Relaxed point defects in Ti3NbC (C2/m)

Each is one defect in a periodic cell, named by the atoms that it adds and removes. Nearby atoms may have rearranged, and its site needn't be the most stable one. Unless it was free, the lattice is the bulk crystal's, which may come from another functional.

One interstitial C atom (C17Nb16Ti48), relaxed in r2SCAN with the lattice free:
81
Lattice="-2.7956 8.7825 6.9414 5.5912 0 -13.8828 -12.6369 0 6.9419" pbc="T T T"
Ti 3.191 0.004 -11.572
Nb 0.543 0.004 -10.716
Nb 2.978 2.193 -10.107
Ti 0.279 2.207 -9.312
Ti 2.367 0.004 -8.332
Ti 2.388 4.385 -8.338
C -5.579 0.004 -7.409
Ti -0.564 0.004 -7.416
C -0.652 2.229 -7.437
Ti -0.509 4.4 -7.418
Ti -3.619 0.004 -6.531
C 1.344 0.004 -6.503
C -3.555 2.221 -6.532
Ti 1.216 2.203 -6.476
C 1.372 4.39 -6.5
Ti 1.217 6.586 -6.454
Ti -6.614 0.004 -5.596
C -1.59 0.004 -5.607
Ti -1.675 2.094 -5.615
Ti -1.679 6.595 -5.534
Ti 0.329 0.004 -4.661
Ti -4.453 2.187 -4.621
Ti 0.436 4.395 -4.614
Nb -7.087 2.215 -3.759
Nb -2.199 4.376 -3.794
Nb -2.469 0.004 -3.652
Nb -5.09 0.004 -3.186
Nb -4.743 4.377 -3.204
Nb 0.182 6.598 -3.165
Nb 0.129 2.224 -3.147
Ti -2.516 6.584 -2.371
Ti -7.549 0.004 -2.305
Ti -2.508 2.244 -2.3
Ti -7.463 4.397 -2.342
Ti -0.442 0.004 -1.421
Ti -5.323 2.216 -1.379
Ti -0.408 4.407 -1.397
Ti -5.326 6.556 -1.449
Ti -3.309 0.004 -0.496
Ti -8.239 2.205 -0.468
Ti -3.305 4.391 -0.477
Ti -8.225 6.595 -0.503
C -3.448 6.562 -0.496
C -8.407 0.004 -0.401
C -3.463 2.203 -0.433
C -8.37 4.396 -0.438
C -1.433 0.004 0.44
C -6.355 2.198 0.449
C -1.424 4.402 0.441
C -6.35 6.57 0.409
Ti -6.514 0.004 0.482
Ti -1.578 2.205 0.487
Ti -6.493 4.387 0.484
Ti -1.58 6.588 0.465
Ti -4.47 6.697 1.326
Ti -9.433 0.004 1.414
Ti -4.474 2.197 1.407
Ti -9.398 4.394 1.393
Ti -2.36 4.396 2.327
Ti -7.249 6.604 2.321
Ti -7.275 2.198 2.353
Nb -4.995 4.415 3.148
Nb -9.975 2.21 3.171
Nb -9.883 6.576 3.182
Nb -7.539 4.414 3.738
Nb -7.609 0.004 3.758
Nb -2.667 6.567 3.794
Ti -10.289 0.004 4.552
Ti -10.259 4.394 4.599
Ti -5.303 6.547 4.641
Ti -8.121 2.235 5.492
Ti -8.119 6.576 5.563
Ti -11.021 2.196 6.438
C -11.166 4.395 6.504
Ti -11.035 6.586 6.474
C -6.259 6.588 6.508
Ti -9.289 4.404 7.425
C -9.151 6.593 7.39
Ti -12.194 4.397 8.334
Ti -10.07 6.593 9.294
Nb -12.771 6.581 10.113
